Relaxed point defects in MgZr2N3 (Pnma)

Each is one defect in a periodic cell, named by the atoms that it adds and removes. Nearby atoms may have rearranged, and its site needn't be the most stable one. Unless it was free, the lattice is the bulk crystal's, which may come from another functional.

One interstitial P atom (Mg16N48PZr32), relaxed in r2SCAN with the lattice free:
97
Lattice="6.4524 9.0981 0.0121 -6.4273 9.0804 -0.0153 -6.4193 -0.0105 9.6593" pbc="T T T"
Mg 0.819 5.68 0.733
N -2.392 7.948 0.74
N -5.671 7.96 0.742
N -2.417 3.414 0.782
N 0.856 3.383 0.81
Zr -2.362 5.686 0.776
N 0.868 7.994 0.807
N 4.016 7.97 0.819
Zr -2.408 10.242 0.796
Zr 4.054 10.241 0.797
Mg -5.68 10.258 0.751
Mg 0.786 10.263 0.773
N -2.406 12.516 0.805
N 0.849 12.517 0.824
Zr -2.377 14.782 0.818
Mg 0.772 14.762 0.76
N -0.687 5.563 2.119
Zr -0.8 3.43 2.344
Zr -4.182 7.972 2.267
Zr -0.744 7.994 2.257
N -0.79 1.149 2.407
N -4.023 5.68 2.387
N 2.406 5.713 2.44
N -4.022 10.258 2.383
N -0.745 10.285 2.38
N 2.45 10.256 2.418
Zr -4.038 12.536 2.435
Zr -0.785 12.513 2.368
Zr 2.406 12.504 2.422
N -0.781 14.783 2.411
Zr -0.817 17.07 2.386
Zr 2.437 7.971 2.474
Mg -2.445 1.171 4.041
N -2.383 3.395 3.999
Zr -5.658 5.709 3.994
Zr 0.634 5.796 3.999
N -1.305 6.922 4.016
N -5.695 7.968 3.999
Zr -5.596 10.216 4.006
Zr 0.848 10.24 4.039
Mg -2.399 10.459 4.032
N -5.654 12.542 4.007
N -2.385 12.548 4
N 0.826 12.526 4.023
N -2.367 17.063 3.997
Mg -2.643 5.455 4.096
P -2.529 8.068 4.103
N 0.968 8.052 4.07
Mg -2.487 14.776 4.052
Mg -4.008 3.398 5.642
N -7.242 5.688 5.615
Zr -7.274 7.962 5.595
N -7.226 10.23 5.634
Zr -7.239 12.487 5.637
Mg -4.005 12.541 5.603
Zr -0.798 12.522 5.64
Mg -3.947 17.051 5.602
N -4.039 1.176 5.674
N -4.075 5.658 5.696
N -4.058 10.258 5.671
N -0.734 10.285 5.678
N -4.051 14.783 5.67
Mg -4.16 7.923 5.806
Zr -0.692 7.99 5.778
N -0.735 5.554 5.898
N -8.858 7.958 7.209
Zr -8.84 10.225 7.201
Zr -2.398 10.24 7.203
N -2.408 12.506 7.233
Zr -2.398 14.775 7.192
Zr -5.612 1.177 7.292
N -5.646 3.419 7.253
N -2.422 3.409 7.261
Zr -5.634 5.668 7.281
Zr -2.375 5.679 7.272
N -2.396 7.946 7.326
N -5.659 7.956 7.264
Zr -5.624 10.242 7.286
N -5.618 12.49 7.256
Zr -5.578 14.743 7.281
N -5.584 17.054 7.285
N -7.27 5.677 8.753
Zr -10.438 7.957 8.824
Mg -7.201 7.959 8.824
N -10.436 10.223 8.839
N -7.251 10.235 8.811
N -0.819 10.25 8.827
Mg -7.202 3.407 8.853
Zr -4.025 3.404 8.883
N -4.018 5.682 8.867
Zr -4.006 7.974 8.883
Mg -0.757 7.961 8.907
N -4.004 10.236 8.852
Mg -7.187 12.492 8.88
Zr -3.994 12.488 8.854
N -7.255 14.755 8.865
N -3.985 14.774 8.853
